Relaxed point defects in HgAg3Ru4O12 (R3m)

Each is one defect in a periodic cell, named by the atoms that it adds and removes. Nearby atoms may have rearranged, and its site needn't be the most stable one. Unless it was free, the lattice is the bulk crystal's, which may come from another functional.

One O vacancy (Ag12Hg4O47Ru16, net moment 18.8 μB), relaxed in r2SCAN:
79
Lattice="-7.1802 -4.1455 5.8103 0 8.291 5.8103 -7.1802 4.1455 -5.8103" pbc="T T T"
Ru -9 5.179 -2.867
O -5.717 3.299 -2.545
O -8.617 3.311 -2.375
O -7.185 5.723 -2.255
O -7.046 1.523 -1.181
O -4.677 5.262 -1.187
O -9.581 5.43 -1.083
Ru -0.105 0.093 -0.013
Ag -5.684 3.304 0.015
Ag -8.635 3.355 0
Ag -7.225 5.952 0.03
Ru -3.571 6.207 0.037
O -8.623 0.833 0.807
O -5.022 7.045 0.854
O -3.403 4.547 0.96
O -9.539 7.047 1.042
O -7.282 10.956 1.042
O -5.846 0.782 1.052
O -1.518 0.829 1.078
O -13.205 0.957 1.107
O -11.021 4.739 1.107
O -10.82 0.502 2.163
O -9.435 2.901 2.163
O -7.207 6.718 2.227
O -5.832 9.1 2.227
O -4.981 2.877 2.35
Hg -7.186 4.17 2.4
O -8.623 9.124 2.361
O -3.643 0.462 2.487
O -12.265 2.936 2.524
O -2.14 2.909 2.525
Ru -8.978 1.038 2.577
Ru -8.988 7.258 2.829
Ru -5.388 7.256 2.768
Ru -7.19 10.373 2.829
Ru -7.224 -2.036 2.881
Ru -12.576 1.036 2.865
Ru -5.439 1.056 2.881
Ru -3.591 4.146 2.875
Ru -10.775 4.155 2.865
Ru -12.575 7.278 2.943
O -5.039 5.399 3.095
O -3.605 7.882 3.095
O -8.702 -0.718 3.267
O -7.32 1.677 3.267
O -9.305 5.374 3.266
O -5.824 -0.783 3.384
O -2.201 5.416 3.43
O -10.766 7.88 3.435
O -12.139 5.434 3.556
O -10.485 3.492 4.624
O -8.432 7.414 4.63
O -3.769 3.726 4.727
O -5.68 7.425 4.681
O -1.521 7.62 4.727
O -13.083 7.655 4.728
O -7.363 -2.375 4.778
O -5.215 1.345 4.778
Ru -7.093 8.241 5.703
Ru -3.724 2.117 5.797
Ag -9.294 5.343 5.825
Ag -12.357 5.354 5.84
Ag -10.813 7.873 5.81
Ag -8.825 -0.858 5.855
Ag -7.26 1.854 5.855
Ag -5.043 5.364 5.939
Ag -2.093 5.354 5.873
Ag -3.577 7.904 5.939
Ag -5.856 -0.764 5.95
O -9.23 2.746 6.77
O -5.067 2.973 6.888
O -7.19 6.744 6.862
O -8.573 4.948 8.16
Hg -10.795 6.211 8.21
O -7.179 2.472 8.335
O -5.812 4.997 8.298
Hg -3.615 6.233 8.404
Hg -7.2 0.012 8.554
Ru -8.976 3.11 8.686
